Relaxed structures: NaAg3TiSe4

In NaAg3TiSe4, one Se atom in 16 was replaced by Cl or Sb. All runs used one cell of 36 atoms, in which the atoms and the lattice relaxed.

NaAg3TiSe4 (P-43m), relaxed in PBEsol:
{"group": "P-43m", "cell": {"a": 6.152}, "sites": [["Ag", "3c", 0, 0.5, 0.5], ["Na", "1a", 0, 0, 0], ["Se", "4e", 0.2714, 0.2714, 0.7286], ["Ti", "1b", 0.5, 0.5, 0.5]]}

NaAg3TiSe4 (P-43m), relaxed in r2SCAN+rVV10:
{"group": "P-43m", "cell": {"a": 6.189}, "sites": [["Ag", "3c", 0, 0.5, 0.5], ["Na", "1a", 0, 0, 0], ["Se", "4e", 0.2716, 0.2716, 0.7284], ["Ti", "1b", 0.5, 0.5, 0.5]]}

Cl substituting for Se in NaAg3TiSe4 (P-43m), 1 in 16, spin-polarized, relaxed in r2SCAN:
{"group": "R3m", "cell": {"a": 17.625, "c": 10.939}, "sites": [["Ag", "9b", 0.0955, 0.191, 0.1464], ["Ag", "9b", 0.1691, 0.0845, 0.8353], ["Ag", "18c", 0.0839, 0.4163, 0.1712], ["Cl", "3a", 0, 0, 0.218], ["Na", "3a", 0, 0, 0.4835], ["Na", "9b", 0.167, 0.3339, 0.8316], ["Se", "9b", 0.0013, 0.5006, 0.2286], ["Se", "9b", 0.0768, 0.1537, 0.9201], ["Se", "9b", 0.1819, 0.0909, 0.5959], ["Se", "18c", 0.0146, 0.2576, 0.2643], ["Ti", "3a", 0, 0, 0.997], ["Ti", "9b", 0, 0.5, 0.0051]]}

Cl substituting for Se in NaAg3TiSe4 (P-43m), 1 in 16, spin-polarized, relaxed in PBEsol:
{"group": "R3m", "cell": {"a": 17.391, "c": 10.766}, "sites": [["Ag", "9b", 0.0941, 0.1883, 0.1505], ["Ag", "9b", 0.1687, 0.0843, 0.835], ["Ag", "18c", 0.0845, 0.4174, 0.1703], ["Cl", "3a", 0, 0, 0.2172], ["Na", "3a", 0, 0, 0.4836], ["Na", "9b", 0.1672, 0.3344, 0.8322], ["Se", "9b", 0.0008, 0.5004, 0.2306], ["Se", "9b", 0.0767, 0.1533, 0.9212], ["Se", "9b", 0.1795, 0.0897, 0.5947], ["Se", "18c", 0.0136, 0.258, 0.2626], ["Ti", "3a", 0, 0, 0.9967], ["Ti", "9b", 0.167, 0.334, 0.3376]]}

Cl substituting for Se in NaAg3TiSe4 (P-43m), 1 in 16, spin-polarized, relaxed in r2SCAN+rVV10:
{"group": "R3m", "cell": {"a": 17.396, "c": 10.925}, "sites": [["Ag", "9b", 0.0944, 0.1888, 0.1478], ["Ag", "9b", 0.1687, 0.0843, 0.8346], ["Ag", "18c", 0.0836, 0.4149, 0.1709], ["Cl", "3a", 0, 0, 0.2195], ["Na", "3a", 0, 0, 0.4805], ["Na", "9b", 0.1672, 0.3344, 0.8278], ["Se", "9b", 0.0017, 0.5008, 0.2293], ["Se", "9b", 0.0778, 0.1556, 0.9204], ["Se", "9b", 0.1804, 0.0902, 0.5964], ["Se", "18c", 0.0122, 0.2555, 0.2652], ["Ti", "3a", 0, 0, 0.9975], ["Ti", "9b", 0.0007, 0.5004, 0.0057]]}

Sb substituting for Se in NaAg3TiSe4 (P-43m), 1 in 16, relaxed in r2SCAN:
{"group": "R3m", "cell": {"a": 17.779, "c": 10.73}, "sites": [["Ag", "9b", 0.0824, 0.1647, 0.6636], ["Ag", "9b", 0.1679, 0.084, 0.3319], ["Ag", "18c", 0.001, 0.2511, 0.9991], ["Na", "3a", 0, 0, 0.0433], ["Na", "9b", 0.167, 0.334, 0.3367], ["Sb", "3a", 0, 0, 0.7491], ["Se", "9b", 0.0002, 0.5001, 0.7264], ["Se", "9b", 0.0753, 0.1506, 0.4187], ["Se", "9b", 0.1852, 0.0926, 0.0877], ["Se", "18c", 0.0171, 0.2582, 0.7546], ["Ti", "3a", 0, 0, 0.4956], ["Ti", "9b", 0.0004, 0.5002, 0.4983]]}

Sb substituting for Se in NaAg3TiSe4 (P-43m), 1 in 16, relaxed in PBEsol:
{"group": "R3m", "cell": {"a": 17.576, "c": 10.514}, "sites": [["Ag", "9b", 0.0824, 0.1649, 0.6641], ["Ag", "9b", 0.1675, 0.0837, 0.3299], ["Ag", "18c", 0.0018, 0.252, 0.9995], ["Na", "3a", 0, 0, 0.0526], ["Na", "9b", 0.1669, 0.3337, 0.3397], ["Sb", "3a", 0, 0, 0.754], ["Se", "9b", 0.0756, 0.1512, 0.417], ["Se", "9b", 0.1671, 0.3342, 0.0623], ["Se", "9b", 0.1846, 0.0923, 0.0838], ["Se", "18c", 0.0161, 0.2576, 0.753], ["Ti", "3a", 0, 0, 0.4959], ["Ti", "9b", 0.0004, 0.5002, 0.4974]]}

Sb substituting for Se in NaAg3TiSe4 (P-43m), 1 in 16, relaxed in r2SCAN+rVV10:
{"group": "R3m", "cell": {"a": 17.716, "c": 10.522}, "sites": [["Ag", "9b", 0.0818, 0.1637, 0.664], ["Ag", "9b", 0.1688, 0.0844, 0.3315], ["Ag", "18c", 0.002, 0.2519, 0.9993], ["Na", "3a", 0, 0, 0.0567], ["Na", "9b", 0.1669, 0.3339, 0.3418], ["Sb", "3a", 0, 0, 0.7547], ["Se", "9b", 0.0001, 0.5, 0.7297], ["Se", "9b", 0.0754, 0.1508, 0.4157], ["Se", "9b", 0.1852, 0.0926, 0.0838], ["Se", "18c", 0.0166, 0.2577, 0.7513], ["Ti", "3a", 0, 0, 0.495], ["Ti", "9b", 0.0006, 0.5003, 0.4968]]}
